Relaxed crystal structures

Zr2GaSb3 (P-4m2), relaxed in r2SCAN:
{"group": "P-4m2", "cell": {"a": 3.928, "c": 8.781}, "sites": [["Ga", "1a", 0, 0, 0], ["Sb", "1b", 0.5, 0.5, 0], ["Zr", "2g", 0, 0.5, 0.2607], ["Sb", "2g", 0, 0.5, 0.6147]]}

ZrGa2Al (P4/mmm), relaxed in r2SCAN:
{"group": "P4/mmm", "cell": {"a": 4.122, "c": 4.005}, "sites": [["Zr", "1a", 0, 0, 0], ["Al", "1c", 0.5, 0.5, 0], ["Ga", "2e", 0, 0.5, 0.5]]}

ZrZnGa2 (P4/mmm), relaxed in r2SCAN:
{"group": "P4/mmm", "cell": {"a": 4.069, "c": 3.992}, "sites": [["Zr", "1a", 0, 0, 0], ["Zn", "1c", 0.5, 0.5, 0], ["Ga", "2e", 0, 0.5, 0.5]]}

ZrGa3 (Pm-3m), relaxed in revTPSS:
{"group": "Pm-3m", "cell": {"a": 4.063}, "sites": [["Zr", "1a", 0, 0, 0], ["Ga", "3c", 0, 0.5, 0.5]]}

ZrGa3 (I4/mmm), relaxed in revTPSS:
{"group": "I4/mmm", "cell": {"a": 3.932, "c": 17.304}, "sites": [["Zr", "4e", 0, 0, 0.1186], ["Ga", "4e", 0, 0, 0.3761], ["Ga", "4c", 0, 0.5, 0], ["Ga", "4d", 0, 0.5, 0.25]]}

Zr2Ga6H (Fm-3m), no spin, relaxed in r2SCAN:
{"group": "Fm-3m", "cell": {"a": 8.259}, "sites": [["H", "4a", 0, 0, 0], ["Zr", "8c", 0.25, 0.25, 0.25], ["Ga", "24e", 0.247, 0, 0]]}

ZrGa3 (I4/mmm), relaxed in r2SCAN:
{"group": "I4/mmm", "cell": {"a": 3.997, "c": 25.633}, "sites": [["Zr", "2a", 0, 0, 0], ["Zr", "4e", 0, 0, 0.1606], ["Ga", "2b", 0, 0, 0.5], ["Ga", "4e", 0, 0, 0.3346], ["Ga", "8g", 0, 0.5, 0.0817], ["Ga", "4d", 0, 0.5, 0.25]]}

Zr2ZnGa5 (I4/mmm), relaxed in r2SCAN:
{"group": "I4/mmm", "cell": {"a": 5.769, "c": 8.048}, "sites": [["Zn", "2a", 0, 0, 0], ["Ga", "2b", 0, 0, 0.5], ["Zr", "4c", 0, 0.5, 0], ["Ga", "8f", 0.25, 0.25, 0.25]]}

Zr2ZnGa5 (I-4m2), relaxed in r2SCAN:
{"group": "I-4m2", "cell": {"a": 3.959, "c": 17.334}, "sites": [["Zr", "4e", 0, 0, 0.115], ["Ga", "4e", 0, 0, 0.3659], ["Ga", "4f", 0, 0.5, -0.0004], ["Zn", "2c", 0, 0.5, 0.25], ["Ga", "2d", 0, 0.5, 0.75]]}

Zr2ZnGa5 (I4/mmm), relaxed in r2SCAN:
{"group": "I4/mmm", "cell": {"a": 4.016, "c": 33.331}, "sites": [["Zr", "4e", 0, 0, 0.0603], ["Zr", "4e", 0, 0, 0.1814], ["Zn", "4e", 0, 0, 0.4391], ["Ga", "4e", 0, 0, 0.3149], ["Ga", "4c", 0, 0.5, 0], ["Ga", "8g", 0, 0.5, 0.1204], ["Ga", "4d", 0, 0.5, 0.25]]}

ZrZnGa2 (P42/mmc), relaxed in r2SCAN:
{"group": "P4_2/mmc", "cell": {"a": 4.027, "c": 8.136}, "sites": [["Zr", "2e", 0, 0, 0.25], ["Ga", "2f", 0.5, 0.5, 0.25], ["Zn", "2c", 0, 0.5, 0], ["Ga", "2d", 0, 0.5, 0.5]]}

ZrZnGa2 (I4/mmm), relaxed in r2SCAN:
{"group": "I4/mmm", "cell": {"a": 3.996, "c": 16.924}, "sites": [["Zr", "4e", 0, 0, 0.1142], ["Ga", "4e", 0, 0, 0.3573], ["Ga", "4c", 0, 0.5, 0], ["Zn", "4d", 0, 0.5, 0.25]]}
